Relaxed surfaces of CrFe3V4O16 (P2/m)

Miller indices refer to the conventional cell with roughly a = 6.1 Å, b = 5.6 Å, c = 8.3 Å, beta = 90.1°. A slab's termination, or an adsorbate's site, needn't be the most stable one. Unless it was free, the lattice is the bulk crystal's, which may come from another functional.

A (101) slab (4 Cr, 12 Fe, 64 O and 16 V atoms, net moment 8 μB), relaxed in r2SCAN+U with the first 32 atoms held:
96
Lattice="-11.1922 0 0 -5.5961 -10.281 0 0 0 24.2387" pbc="T T F"
V -11.192 -8.837 9.118
V -5.596 -8.837 9.118
Fe -13.99 -6.969 9.641
Fe -8.394 -6.969 9.641
Fe -11.192 -1.829 9.641
Fe -5.596 -1.829 9.641
V -11.192 -5.101 10.164
V -5.596 -5.101 10.164
O -11.192 -3.522 10.664
O -5.596 -3.522 10.664
O -11.192 -8.851 10.778
O -5.596 -8.851 10.778
O -12.665 -5.903 10.76
O -9.719 -5.903 10.76
O -7.069 -5.903 10.76
O -4.123 -5.903 10.76
O -13.99 -8.44 10.969
O -8.394 -8.44 10.969
O -9.879 -1.044 11.005
O -6.91 -1.044 11.005
O -4.282 -1.044 11.005
O -1.314 -1.044 11.005
O -8.394 -3.424 11.105
O -2.798 -3.424 11.105
V -8.394 -1.839 11.595
V -2.798 -1.839 11.595
Fe -8.394 -5.14 12.109
Fe -2.798 -5.14 12.109
Cr -5.596 0 12.109
Cr 0 0 12.109
V -13.99 -8.442 12.623
V -8.394 -8.442 12.623
O -8.391 -2.247 5.906
O -2.796 -2.249 5.905
O -13.99 -7.209 6.042
O -8.394 -7.209 6.042
O -12.576 -4.658 6.202
O -9.806 -4.652 6.203
O -6.98 -4.658 6.202
O -4.21 -4.653 6.203
V -13.99 -5.518 6.606
V -8.394 -5.518 6.606
Fe -13.991 -8.59 7.234
Fe -8.395 -8.589 7.234
Cr -11.192 -3.789 7.198
Cr -5.596 -3.789 7.198
V -8.393 -1.859 7.431
V -2.798 -1.859 7.43
O -8.395 -0.117 7.446
O -2.798 -0.117 7.443
O -12.482 -2.544 8.173
O -9.901 -2.543 8.174
O -6.886 -2.544 8.173
O -4.305 -2.543 8.173
O -13.99 -5.63 8.288
O -8.394 -5.63 8.288
O -15.332 -8.022 8.529
O -12.65 -8.024 8.529
O -9.736 -8.022 8.529
O -7.054 -8.024 8.53
O -11.192 -5.124 8.505
O -5.596 -5.124 8.505
O -11.194 -0.124 8.609
O -5.598 -0.124 8.609
O -13.99 -6.875 13.123
O -8.393 -6.875 13.124
O -15.458 -9.266 13.193
O -12.522 -9.265 13.192
O -9.862 -9.266 13.193
O -6.925 -9.265 13.192
O -8.394 -1.766 13.238
O -2.797 -1.765 13.238
O -11.192 -1.339 13.465
O -5.596 -1.339 13.466
O -12.703 -4.461 13.576
O -9.683 -4.461 13.574
O -7.106 -4.461 13.575
O -4.087 -4.462 13.574
O -11.194 -6.891 14.298
O -5.597 -6.892 14.303
V -11.192 -5.145 14.309
V -5.595 -5.146 14.309
Fe -11.192 -8.695 14.494
Fe -5.596 -8.696 14.494
Fe -8.392 -3.151 14.576
Fe -2.796 -3.15 14.576
V -11.192 -1.462 15.146
V -5.595 -1.461 15.146
O -9.792 -2.338 15.575
O -6.995 -2.338 15.576
O -4.196 -2.338 15.574
O -1.399 -2.339 15.577
O -11.193 -10.066 15.713
O -5.596 -10.066 15.713
O -11.19 -4.751 15.833
O -5.595 -4.749 15.832

A (101) slab (4 Cr, 12 Fe, 64 O and 16 V atoms, net moment 8 μB), relaxed in r2SCAN+U with the first 32 atoms held:
96
Lattice="-11.1922 0 0 -5.5961 -10.281 0 0 0 24.2387" pbc="T T F"
O -8.391 -2.247 5.906
O -2.796 -2.249 5.905
O -13.99 -7.209 6.042
O -8.394 -7.209 6.042
O -12.576 -4.658 6.203
O -9.806 -4.652 6.203
O -6.98 -4.658 6.202
O -4.21 -4.653 6.203
V -13.99 -5.518 6.606
V -8.394 -5.518 6.606
Fe -13.991 -8.59 7.234
Fe -8.395 -8.589 7.234
Cr -11.192 -3.789 7.198
Cr -5.596 -3.789 7.198
V -8.393 -1.859 7.432
V -2.798 -1.859 7.431
O -8.395 -0.117 7.446
O -2.798 -0.117 7.444
O -12.482 -2.544 8.173
O -9.901 -2.543 8.174
O -6.886 -2.544 8.174
O -4.305 -2.543 8.173
O -13.99 -5.63 8.288
O -8.394 -5.63 8.288
O -15.332 -8.022 8.529
O -12.65 -8.024 8.53
O -9.736 -8.022 8.529
O -7.054 -8.024 8.53
O -11.192 -5.124 8.505
O -5.596 -5.124 8.505
O -11.194 -0.124 8.61
O -5.598 -0.124 8.61
V -11.192 -8.835 9.117
V -5.596 -8.835 9.117
Fe -11.192 -1.858 9.53
Fe -5.596 -1.858 9.53
Fe -13.99 -6.875 9.692
Fe -8.394 -6.875 9.692
V -11.192 -5.106 10.191
V -5.596 -5.106 10.191
O -11.191 -3.517 10.63
O -5.595 -3.517 10.63
O -11.192 -8.865 10.774
O -5.596 -8.865 10.774
O -12.653 -5.887 10.838
O -9.73 -5.886 10.837
O -7.057 -5.887 10.838
O -4.134 -5.886 10.837
O -13.991 -8.433 10.918
O -8.395 -8.433 10.918
O -9.869 -1.085 10.915
O -6.92 -1.085 10.914
O -4.272 -1.085 10.915
O -1.324 -1.085 10.914
O -8.394 -3.483 11.208
O -2.798 -3.483 11.208
V -8.394 -1.859 11.541
V -2.798 -1.859 11.541
Cr -11.192 -0.096 12.022
Cr -5.596 -0.096 12.022
Fe -8.394 -5.141 12.298
Fe -2.798 -5.141 12.298
V -13.99 -8.482 12.562
V -8.394 -8.482 12.562
O -15.458 -9.32 13.109
O -12.521 -9.319 13.108
O -9.862 -9.32 13.109
O -6.925 -9.319 13.108
O -13.989 -6.933 13.144
O -8.393 -6.933 13.144
O -8.393 -1.725 13.19
O -2.797 -1.725 13.19
O -11.192 -1.396 13.423
O -5.596 -1.396 13.423
O -12.703 -4.449 13.674
O -9.682 -4.449 13.673
O -7.107 -4.449 13.674
O -4.086 -4.449 13.673
O -11.193 -6.887 14.291
O -5.597 -6.887 14.292
Fe -11.191 -8.703 14.382
Fe -5.595 -8.703 14.382
V -11.192 -5.15 14.394
V -5.596 -5.15 14.394
Fe -8.393 -3.065 14.584
Fe -2.797 -3.065 14.584
V -11.191 -1.44 15.109
V -5.595 -1.44 15.109
O -11.192 -10.039 15.635
O -5.596 -10.039 15.635
O -9.795 -2.295 15.588
O -6.992 -2.293 15.589
O -4.199 -2.295 15.588
O -1.396 -2.293 15.589
O -11.191 -4.794 15.926
O -5.595 -4.794 15.926

A (101) slab with CO added as an adsorbate (1 C, 4 Cr, 12 Fe, 65 O and 16 V atoms, net moment 8 μB), relaxed in r2SCAN+U with the first 32 atoms held:
98
Lattice="-11.1922 0 0 -5.5961 -10.281 0 0 0 24.2387" pbc="T T F"
O -8.391 -2.247 5.906
O -2.796 -2.249 5.905
O -13.99 -7.209 6.042
O -8.394 -7.209 6.042
O -12.576 -4.658 6.203
O -9.806 -4.652 6.203
O -6.98 -4.658 6.202
O -4.21 -4.653 6.203
V -13.99 -5.518 6.606
V -8.394 -5.518 6.606
Fe -13.991 -8.59 7.234
Fe -8.395 -8.589 7.234
Cr -11.192 -3.789 7.198
Cr -5.596 -3.789 7.198
V -8.393 -1.859 7.432
V -2.798 -1.859 7.431
O -8.395 -0.117 7.446
O -2.798 -0.117 7.444
O -12.482 -2.544 8.173
O -9.901 -2.543 8.174
O -6.886 -2.544 8.174
O -4.305 -2.543 8.173
O -13.99 -5.63 8.288
O -8.394 -5.63 8.288
O -15.332 -8.022 8.529
O -12.65 -8.024 8.53
O -9.736 -8.022 8.529
O -7.054 -8.024 8.53
O -11.192 -5.124 8.505
O -5.596 -5.124 8.505
O -11.194 -0.124 8.61
O -5.598 -0.124 8.61
V -11.182 -8.835 9.122
V -5.606 -8.834 9.122
Fe -13.99 -6.941 9.619
Fe -11.206 -1.851 9.561
Fe -5.581 -1.851 9.561
Fe -8.394 -6.826 9.733
V -11.193 -5.097 10.182
V -5.595 -5.097 10.182
O -11.182 -3.485 10.6
O -5.604 -3.486 10.601
O -12.667 -5.953 10.697
O -4.119 -5.953 10.696
O -11.162 -8.877 10.787
O -5.627 -8.877 10.788
O -9.761 -5.878 10.81
O -7.025 -5.88 10.81
O -13.99 -8.445 10.94
O -8.395 -8.336 11.031
O -2.798 -3.44 11.035
O -9.888 -1.039 11.019
O -6.901 -1.038 11.018
O -4.268 -1.081 11.107
O -1.328 -1.081 11.108
O -8.394 -3.377 11.296
V -8.394 -1.776 11.646
V -2.798 -1.92 11.712
Fe -2.798 -5.132 12.004
Cr -5.579 -0.015 12.1
Cr -0.017 -0.015 12.101
Fe -8.394 -5.049 12.388
V -13.989 -8.387 12.578
V -8.394 -8.367 12.675
O -12.292 -4.714 12.949
O -4.497 -4.718 12.949
O -13.989 -6.826 13.111
O -15.489 -9.158 13.151
O -12.49 -9.158 13.15
O -9.898 -9.175 13.211
O -6.891 -9.176 13.211
O -8.393 -6.836 13.279
O -8.393 -1.642 13.326
O -2.798 -2.115 13.355
O -11.21 -1.225 13.66
O -5.578 -1.228 13.657
O -9.721 -4.255 14.023
O -7.066 -4.255 14.024
V -11.338 -4.909 14.307
V -5.45 -4.912 14.307
Fe -11.217 -8.419 14.404
Fe -5.571 -8.421 14.404
O -11.243 -6.628 14.705
O -5.549 -6.63 14.703
Fe -8.394 -2.932 14.729
Fe -2.797 -3.235 15.163
V -11.131 -1.124 15.309
V -5.657 -1.125 15.307
O -4.584 -4.054 15.47
O -12.201 -4.049 15.47
O -16.466 -9.768 15.695
O -11.514 -9.768 15.692
O -8.397 -9.721 15.828
O -9.838 -2.082 15.809
O -6.949 -2.082 15.809
C -2.799 -0.641 15.903
O -3.886 -1.433 15.952
O -1.711 -1.431 15.953

A (101) slab with CO added as an adsorbate (1 C, 4 Cr, 12 Fe, 65 O and 16 V atoms, net moment 8 μB), relaxed in r2SCAN+U with the first 32 atoms held:
98
Lattice="-11.1922 0 0 -5.5961 -10.281 0 0 0 24.2387" pbc="T T F"
O -11.19 -4.751 5.905
O -5.595 -4.749 5.906
O -11.193 -10.066 6.026
O -5.596 -10.066 6.026
O -9.792 -2.338 6.164
O -6.995 -2.338 6.162
O -4.196 -2.338 6.164
O -1.399 -2.339 6.162
V -11.192 -1.462 6.593
V -5.595 -1.461 6.592
Fe -11.192 -8.695 7.244
Fe -5.596 -8.696 7.244
Fe -8.392 -3.151 7.163
Fe -2.796 -3.15 7.163
O -11.194 -6.891 7.44
O -5.597 -6.892 7.436
V -11.192 -5.145 7.429
V -5.595 -5.146 7.429
O -12.703 -4.461 8.163
O -9.683 -4.461 8.165
O -7.106 -4.461 8.163
O -4.087 -4.462 8.165
O -11.192 -1.339 8.273
O -5.596 -1.339 8.273
O -15.458 -9.266 8.546
O -12.522 -9.265 8.546
O -9.862 -9.266 8.545
O -6.925 -9.265 8.546
O -8.394 -1.766 8.5
O -2.797 -1.765 8.5
O -13.99 -6.875 8.615
O -8.393 -6.875 8.614
V -13.99 -8.443 9.128
V -8.394 -8.443 9.128
Fe -8.388 -5.108 9.514
Fe -2.804 -5.108 9.514
Cr -11.192 -0.056 9.667
Cr -5.596 -0.057 9.668
V -8.393 -1.821 10.164
V -2.799 -1.821 10.164
O -8.394 -3.424 10.579
O -2.798 -3.424 10.579
O -13.993 -8.417 10.777
O -8.393 -8.417 10.777
O -9.875 -1.05 10.794
O -6.916 -1.047 10.796
O -4.277 -1.047 10.796
O -1.318 -1.049 10.795
O -11.192 -8.855 10.933
O -5.596 -8.854 10.935
O -12.65 -5.864 10.88
O -9.733 -5.863 10.881
O -7.054 -5.853 10.899
O -4.136 -5.852 10.9
O -11.192 -3.465 11.116
O -5.595 -3.449 11.121
V -11.192 -5.07 11.504
V -5.596 -5.052 11.536
Fe -13.994 -6.845 12.008
Fe -8.39 -6.845 12.008
Fe -11.192 -1.83 12.237
Fe -5.596 -1.833 12.246
V -11.193 -8.816 12.584
V -5.597 -8.814 12.587
O -15.335 -7.973 13.142
O -12.649 -7.978 13.133
O -9.738 -7.976 13.134
O -7.053 -7.975 13.141
O -11.192 -5.137 13.171
O -5.596 -5.085 13.191
O -11.194 -0.087 13.161
O -5.598 -0.086 13.166
O -13.981 -5.582 13.418
O -8.401 -5.582 13.418
O -12.481 -2.561 13.624
O -9.902 -2.561 13.623
O -6.897 -2.546 13.634
O -4.294 -2.546 13.634
O -8.399 -0.124 14.279
O -2.793 -0.124 14.279
Fe -13.989 -8.581 14.391
Fe -8.398 -8.581 14.391
V -8.405 -1.857 14.357
V -2.787 -1.856 14.357
Cr -11.192 -3.856 14.541
Cr -5.596 -3.78 14.635
V -13.978 -5.552 15.106
V -8.405 -5.552 15.106
O -12.572 -4.692 15.546
O -9.812 -4.692 15.545
O -13.964 -7.244 15.635
O -8.417 -7.244 15.635
O -6.987 -4.736 15.556
O -4.204 -4.736 15.555
O -8.398 -2.221 15.894
O -2.794 -2.221 15.894
C -5.596 -2.531 16.375
O -5.596 -1.993 17.357

A (101) slab with H2O added as an adsorbate (4 Cr, 12 Fe, 2 H, 65 O and 16 V atoms, net moment 8 μB), relaxed in r2SCAN+U with the first 32 atoms held:
99
Lattice="-11.1922 0 0 -5.5961 -10.281 0 0 0 24.2387" pbc="T T F"
O -8.391 -2.247 5.906
O -2.796 -2.249 5.905
O -13.99 -7.209 6.042
O -8.394 -7.209 6.042
O -12.576 -4.658 6.203
O -9.806 -4.652 6.203
O -6.98 -4.658 6.202
O -4.21 -4.653 6.203
V -13.99 -5.518 6.606
V -8.394 -5.518 6.606
Fe -13.991 -8.59 7.234
Fe -8.395 -8.589 7.234
Cr -11.192 -3.789 7.198
Cr -5.596 -3.789 7.198
V -8.393 -1.859 7.432
V -2.798 -1.859 7.431
O -8.395 -0.117 7.446
O -2.798 -0.117 7.444
O -12.482 -2.544 8.173
O -9.901 -2.543 8.174
O -6.886 -2.544 8.174
O -4.305 -2.543 8.173
O -13.99 -5.63 8.288
O -8.394 -5.63 8.288
O -15.332 -8.022 8.529
O -12.65 -8.024 8.53
O -9.736 -8.022 8.529
O -7.054 -8.024 8.53
O -11.192 -5.124 8.505
O -5.596 -5.124 8.505
O -11.194 -0.124 8.61
O -5.598 -0.124 8.61
V -11.193 -8.833 9.12
V -5.588 -8.837 9.119
Fe -11.198 -1.856 9.539
Fe -5.601 -1.845 9.546
Fe -8.36 -6.917 9.648
Fe -13.961 -6.846 9.711
V -11.176 -5.11 10.19
V -5.586 -5.095 10.189
O -11.174 -3.502 10.584
O -5.598 -3.505 10.63
O -9.689 -5.951 10.657
O -11.212 -8.867 10.779
O -5.594 -8.872 10.777
O -7.039 -5.892 10.841
O -4.126 -5.859 10.844
O -8.424 -8.463 10.906
O -12.648 -5.869 10.853
O -14.007 -8.392 10.953
O -9.882 -1.086 10.974
O -6.947 -1.079 10.985
O -4.296 -1.08 10.996
O -1.334 -1.087 10.98
O -8.385 -3.469 11.148
O -2.792 -3.467 11.247
V -8.417 -1.875 11.604
V -2.81 -1.849 11.631
Cr -11.207 -0.078 12.054
Cr -5.631 -0.062 12.063
Fe -8.407 -5.148 12.174
Fe -2.863 -5.07 12.356
V -8.445 -8.464 12.547
V -14.018 -8.414 12.596
O -10.265 -4.906 12.783
O -6.967 -9.287 13.083
O -15.489 -9.248 13.147
O -12.542 -9.226 13.146
O -8.419 -6.909 13.104
O -9.923 -9.25 13.154
O -14.009 -6.86 13.178
O -8.492 -1.857 13.262
O -2.799 -1.772 13.28
O -11.213 -1.293 13.542
O -5.673 -1.336 13.489
O -4.267 -4.401 13.609
O -12.752 -4.393 13.825
O -7.387 -4.41 13.756
O -5.735 -6.75 14.171
V -11.11 -5.063 14.203
Fe -5.679 -8.565 14.321
V -5.765 -5.035 14.342
Fe -11.228 -8.574 14.427
O -11.224 -6.751 14.657
Fe -2.748 -3.044 14.812
Fe -8.537 -2.945 14.878
O -10.069 -4.236 15.232
V -5.65 -1.34 15.169
V -11.237 -1.202 15.227
O -4.219 -2.118 15.642
O -11.276 -9.93 15.666
O -5.829 -9.787 15.669
O -7.008 -2.25 15.707
O -1.331 -2.211 15.766
O -9.728 -1.727 15.781
O -5.63 -4.758 15.913
H -3.954 -4.618 16.426
O -2.98 -4.48 16.354
H -2.696 -4.07 17.181

A (101) slab with H2O added as an adsorbate (4 Cr, 12 Fe, 2 H, 65 O and 16 V atoms, net moment 8 μB), relaxed in r2SCAN+U with the first 32 atoms held:
99
Lattice="-11.1922 0 0 -5.5961 -10.281 0 0 0 24.2387" pbc="T T F"
O -8.391 -2.247 5.906
O -2.796 -2.249 5.905
O -13.99 -7.209 6.042
O -8.394 -7.209 6.042
O -12.576 -4.658 6.203
O -9.806 -4.652 6.203
O -6.98 -4.658 6.202
O -4.21 -4.653 6.203
V -13.99 -5.518 6.606
V -8.394 -5.518 6.606
Fe -13.991 -8.59 7.234
Fe -8.395 -8.589 7.234
Cr -11.192 -3.789 7.198
Cr -5.596 -3.789 7.198
V -8.393 -1.859 7.432
V -2.798 -1.859 7.431
O -8.395 -0.117 7.446
O -2.798 -0.117 7.444
O -12.482 -2.544 8.173
O -9.901 -2.543 8.174
O -6.886 -2.544 8.174
O -4.305 -2.543 8.173
O -13.99 -5.63 8.288
O -8.394 -5.63 8.288
O -15.332 -8.022 8.529
O -12.65 -8.024 8.53
O -9.736 -8.022 8.529
O -7.054 -8.024 8.53
O -11.192 -5.124 8.505
O -5.596 -5.124 8.505
O -11.194 -0.124 8.61
O -5.598 -0.124 8.61
V -11.196 -8.838 9.117
V -5.597 -8.834 9.124
Fe -5.59 -1.862 9.544
Fe -11.196 -1.847 9.555
Fe -13.994 -6.869 9.689
Fe -8.424 -6.903 9.661
V -11.182 -5.097 10.189
V -5.607 -5.112 10.187
O -11.175 -3.505 10.634
O -5.617 -3.508 10.596
O -7.08 -5.952 10.684
O -11.196 -8.876 10.779
O -5.583 -8.874 10.784
O -12.641 -5.878 10.825
O -9.728 -5.882 10.843
O -4.123 -5.878 10.81
O -8.378 -8.455 10.913
O -14.015 -8.406 10.944
O -9.854 -1.084 11.008
O -6.918 -1.086 10.982
O -4.291 -1.086 10.985
O -1.309 -1.059 11
O -2.751 -3.437 11.121
O -8.387 -3.467 11.186
V -8.38 -1.872 11.626
V -2.796 -1.855 11.614
Cr -5.6 -0.071 12.048
Cr -11.179 -0.064 12.077
Fe -8.321 -5.145 12.227
Fe -2.795 -5.067 12.229
V -8.362 -8.466 12.554
V -14.013 -8.409 12.587
O -6.527 -4.972 12.921
O -9.845 -9.29 13.103
O -12.521 -9.234 13.114
O -13.995 -6.854 13.143
O -8.402 -6.921 13.126
O -15.473 -9.228 13.187
O -6.886 -9.246 13.16
O -2.851 -1.853 13.262
O -8.302 -1.838 13.289
O -4.109 -4.328 13.42
O -11.193 -1.363 13.494
O -5.631 -1.25 13.602
O -12.619 -4.381 13.658
O -9.398 -4.375 13.76
O -11.083 -6.693 14.084
Fe -11.164 -8.477 14.237
V -11.055 -4.982 14.337
V -5.592 -5.045 14.331
Fe -5.599 -8.585 14.468
O -5.582 -6.757 14.727
Fe -2.883 -3.312 14.705
Fe -8.303 -2.978 14.867
V -11.253 -1.405 15.17
O -6.721 -4.17 15.265
V -5.664 -1.056 15.259
O -1.477 -2.256 15.62
O -5.675 -9.991 15.668
O -11.159 -9.667 15.664
O -9.838 -2.248 15.686
O -3.963 -4.565 15.76
O -7.097 -1.677 15.822
O -11.11 -4.768 15.895
O -4.141 -1.899 15.875
H -3.44 -1.34 16.24
H -4.235 -4.248 16.629

A (101) slab with H2O added as an adsorbate (4 Cr, 12 Fe, 2 H, 65 O and 16 V atoms, net moment 8 μB), relaxed in r2SCAN+U with the first 32 atoms held:
99
Lattice="-11.1922 0 0 -5.5961 -10.281 0 0 0 24.2387" pbc="T T F"
O -8.391 -2.247 5.906
O -2.796 -2.249 5.905
O -13.99 -7.209 6.042
O -8.394 -7.209 6.042
O -12.576 -4.658 6.203
O -9.806 -4.652 6.203
O -6.98 -4.658 6.202
O -4.21 -4.653 6.203
V -13.99 -5.518 6.606
V -8.394 -5.518 6.606
Fe -13.991 -8.59 7.234
Fe -8.395 -8.589 7.234
Cr -11.192 -3.789 7.198
Cr -5.596 -3.789 7.198
V -8.393 -1.859 7.432
V -2.798 -1.859 7.431
O -8.395 -0.117 7.446
O -2.798 -0.117 7.444
O -12.482 -2.544 8.173
O -9.901 -2.543 8.174
O -6.886 -2.544 8.174
O -4.305 -2.543 8.173
O -13.99 -5.63 8.288
O -8.394 -5.63 8.288
O -15.332 -8.022 8.529
O -12.65 -8.024 8.53
O -9.736 -8.022 8.529
O -7.054 -8.024 8.53
O -11.192 -5.124 8.505
O -5.596 -5.124 8.505
O -11.194 -0.124 8.61
O -5.598 -0.124 8.61
V -11.191 -8.837 9.119
V -5.596 -8.835 9.12
Fe -11.192 -1.851 9.534
Fe -5.597 -1.861 9.53
Fe -13.994 -6.886 9.686
Fe -8.39 -6.883 9.693
V -11.194 -5.102 10.188
V -5.6 -5.107 10.19
O -11.194 -3.513 10.629
O -5.596 -3.518 10.632
O -11.183 -8.87 10.777
O -5.588 -8.855 10.777
O -12.652 -5.892 10.831
O -9.735 -5.886 10.833
O -7.066 -5.876 10.834
O -4.13 -5.887 10.826
O -13.987 -8.44 10.922
O -8.376 -8.429 10.934
O -9.874 -1.069 10.919
O -6.919 -1.083 10.914
O -4.271 -1.088 10.907
O -1.324 -1.061 10.919
O -8.415 -3.471 11.199
O -2.774 -3.473 11.183
V -2.792 -1.853 11.532
V -8.401 -1.848 11.537
Cr -11.197 -0.07 12.042
Cr -5.586 -0.101 12.022
Fe -13.982 -5.144 12.26
Fe -8.429 -5.138 12.282
V -13.975 -8.485 12.567
V -8.373 -8.476 12.582
O -15.44 -9.319 13.142
O -12.505 -9.324 13.112
O -9.843 -9.337 13.116
O -6.896 -9.272 13.148
O -13.969 -6.935 13.141
O -8.431 -6.921 13.151
O -8.404 -1.711 13.187
O -2.807 -1.727 13.184
O -11.213 -1.419 13.392
O -5.603 -1.417 13.418
O -7.142 -4.404 13.637
O -4.103 -4.425 13.579
O -12.715 -4.478 13.678
O -9.713 -4.454 13.677
O -5.658 -6.809 13.768
V -5.617 -5.17 14.214
O -11.189 -6.916 14.34
Fe -11.172 -8.736 14.392
Fe -5.506 -8.6 14.433
V -11.206 -5.174 14.408
Fe -8.435 -3.054 14.572
Fe -2.809 -3.088 14.551
V -11.234 -1.454 15.077
V -5.606 -1.488 15.101
O -11.185 -10.089 15.64
O -5.689 -10.074 15.592
O -4.231 -2.383 15.578
O -9.815 -2.273 15.585
O -7 -2.347 15.587
O -1.426 -2.327 15.573
O -5.542 -5.179 15.824
O -11.204 -4.799 15.937
O -4.709 -7.674 16.109
H -4.96 -6.716 16.215
H -4.849 -8.153 16.934

A (101) slab with H2O added as an adsorbate (4 Cr, 12 Fe, 2 H, 65 O and 16 V atoms, net moment 8 μB), relaxed in r2SCAN+U with the first 32 atoms held:
99
Lattice="-11.1922 0 0 -5.5961 -10.281 0 0 0 24.2387" pbc="T T F"
O -11.19 -4.751 5.905
O -5.595 -4.749 5.906
O -11.193 -10.066 6.026
O -5.596 -10.066 6.026
O -9.792 -2.338 6.164
O -6.995 -2.338 6.162
O -4.196 -2.338 6.164
O -1.399 -2.339 6.162
V -11.192 -1.462 6.593
V -5.595 -1.461 6.592
Fe -11.192 -8.695 7.244
Fe -5.596 -8.696 7.244
Fe -8.392 -3.151 7.163
Fe -2.796 -3.15 7.163
O -11.194 -6.891 7.44
O -5.597 -6.892 7.436
V -11.192 -5.145 7.429
V -5.595 -5.146 7.429
O -12.703 -4.461 8.163
O -9.683 -4.461 8.165
O -7.106 -4.461 8.163
O -4.087 -4.462 8.165
O -11.192 -1.339 8.273
O -5.596 -1.339 8.273
O -15.458 -9.266 8.546
O -12.522 -9.265 8.546
O -9.862 -9.266 8.545
O -6.925 -9.265 8.546
O -8.394 -1.766 8.5
O -2.797 -1.765 8.5
O -13.99 -6.875 8.615
O -8.393 -6.875 8.614
V -13.99 -8.443 9.128
V -8.394 -8.444 9.128
Fe -8.389 -5.108 9.514
Fe -2.803 -5.108 9.514
Cr -11.192 -0.057 9.669
Cr -5.596 -0.056 9.666
V -8.395 -1.821 10.165
V -2.798 -1.821 10.165
O -8.395 -3.424 10.579
O -2.797 -3.424 10.579
O -13.992 -8.417 10.777
O -8.394 -8.418 10.777
O -9.875 -1.051 10.798
O -6.916 -1.046 10.792
O -4.277 -1.047 10.792
O -1.318 -1.05 10.799
O -11.192 -8.852 10.931
O -5.596 -8.855 10.937
O -12.648 -5.861 10.883
O -9.735 -5.861 10.884
O -7.056 -5.857 10.895
O -4.134 -5.856 10.895
O -11.191 -3.46 11.131
O -5.595 -3.452 11.114
V -11.192 -5.068 11.511
V -5.596 -5.055 11.529
Fe -13.994 -6.844 12.007
Fe -8.39 -6.846 12.007
Fe -11.191 -1.827 12.25
Fe -5.597 -1.834 12.238
V -11.193 -8.816 12.582
V -5.597 -8.812 12.588
O -15.334 -7.973 13.142
O -12.65 -7.978 13.135
O -9.738 -7.977 13.136
O -7.054 -7.975 13.141
O -11.192 -5.136 13.179
O -5.595 -5.094 13.182
O -11.194 -0.084 13.167
O -5.599 -0.088 13.158
O -13.981 -5.58 13.418
O -8.402 -5.581 13.416
O -12.484 -2.555 13.646
O -9.9 -2.552 13.646
O -6.911 -2.549 13.609
O -4.281 -2.55 13.61
O -8.4 -0.126 14.292
O -2.791 -0.128 14.28
Fe -13.988 -8.579 14.392
Fe -8.4 -8.582 14.391
V -8.391 -1.856 14.368
V -2.799 -1.857 14.366
Cr -11.192 -3.857 14.551
Cr -5.595 -3.773 14.616
V -8.402 -5.55 15.103
V -13.981 -5.547 15.105
O -13.975 -7.242 15.637
O -8.41 -7.244 15.635
O -12.572 -4.693 15.554
O -9.809 -4.691 15.552
O -6.991 -4.728 15.552
O -4.197 -4.718 15.558
O -8.357 -2.226 15.911
O -2.827 -2.216 15.912
O -5.599 -2.421 16.143
H -4.806 -2.56 16.685
H -6.404 -2.543 16.671

A (101) slab (4 Cr, 12 Fe, 64 O and 16 V atoms, net moment 8 μB), relaxed in r2SCAN+U with the first 32 atoms held:
96
Lattice="-11.1922 0 0 -5.5961 -10.281 0 0 0 24.2387" pbc="T T F"
O -11.19 -4.751 5.905
O -5.595 -4.749 5.906
O -11.193 -10.066 6.026
O -5.596 -10.066 6.026
O -9.792 -2.338 6.164
O -6.995 -2.338 6.162
O -4.196 -2.338 6.164
O -1.399 -2.339 6.162
V -11.192 -1.462 6.593
V -5.595 -1.461 6.592
Fe -11.192 -8.695 7.244
Fe -5.596 -8.696 7.244
Fe -8.392 -3.151 7.163
Fe -2.796 -3.15 7.163
O -11.194 -6.891 7.44
O -5.597 -6.892 7.436
V -11.192 -5.145 7.429
V -5.595 -5.146 7.429
O -12.703 -4.461 8.163
O -9.683 -4.461 8.165
O -7.106 -4.461 8.163
O -4.087 -4.462 8.165
O -11.192 -1.339 8.273
O -5.596 -1.339 8.273
O -15.458 -9.266 8.546
O -12.522 -9.265 8.546
O -9.862 -9.266 8.545
O -6.925 -9.265 8.546
O -8.394 -1.766 8.5
O -2.797 -1.765 8.5
O -13.99 -6.875 8.615
O -8.393 -6.875 8.614
V -13.99 -8.443 9.128
V -8.394 -8.443 9.128
Fe -8.393 -5.108 9.512
Fe -2.799 -5.108 9.512
Cr -11.192 -0.057 9.669
Cr -5.596 -0.056 9.668
V -8.394 -1.822 10.165
V -2.798 -1.822 10.165
O -8.394 -3.426 10.579
O -2.798 -3.426 10.578
O -13.991 -8.417 10.777
O -8.395 -8.416 10.777
O -9.874 -1.051 10.796
O -4.278 -1.05 10.795
O -1.319 -1.05 10.796
O -6.915 -1.05 10.795
O -11.192 -8.854 10.936
O -5.596 -8.854 10.936
O -12.65 -5.862 10.884
O -9.733 -5.861 10.885
O -7.054 -5.862 10.884
O -4.136 -5.861 10.885
O -11.192 -3.462 11.122
O -5.595 -3.463 11.121
V -11.192 -5.066 11.509
V -5.596 -5.067 11.509
Fe -13.989 -6.848 12.013
Fe -8.395 -6.848 12.013
Fe -5.596 -1.829 12.248
Fe -11.192 -1.829 12.251
V -11.193 -8.812 12.588
V -5.597 -8.811 12.587
O -15.333 -7.972 13.14
O -12.65 -7.974 13.14
O -9.737 -7.972 13.141
O -7.054 -7.974 13.139
O -11.192 -5.129 13.176
O -5.596 -5.132 13.177
O -11.194 -0.083 13.164
O -5.598 -0.084 13.164
O -13.989 -5.574 13.415
O -8.393 -5.574 13.414
O -12.484 -2.554 13.634
O -9.9 -2.554 13.634
O -6.888 -2.554 13.631
O -4.303 -2.554 13.629
O -8.395 -0.117 14.285
O -2.798 -0.117 14.286
Fe -13.992 -8.576 14.402
Fe -8.395 -8.575 14.403
V -8.393 -1.852 14.367
V -2.799 -1.852 14.367
Cr -11.192 -3.844 14.546
Cr -5.596 -3.848 14.545
V -13.99 -5.532 15.103
V -8.393 -5.532 15.103
O -12.576 -4.688 15.543
O -9.808 -4.688 15.541
O -6.98 -4.689 15.542
O -4.212 -4.689 15.542
O -13.989 -7.223 15.631
O -8.392 -7.223 15.631
O -8.388 -2.215 15.898
O -2.805 -2.216 15.898
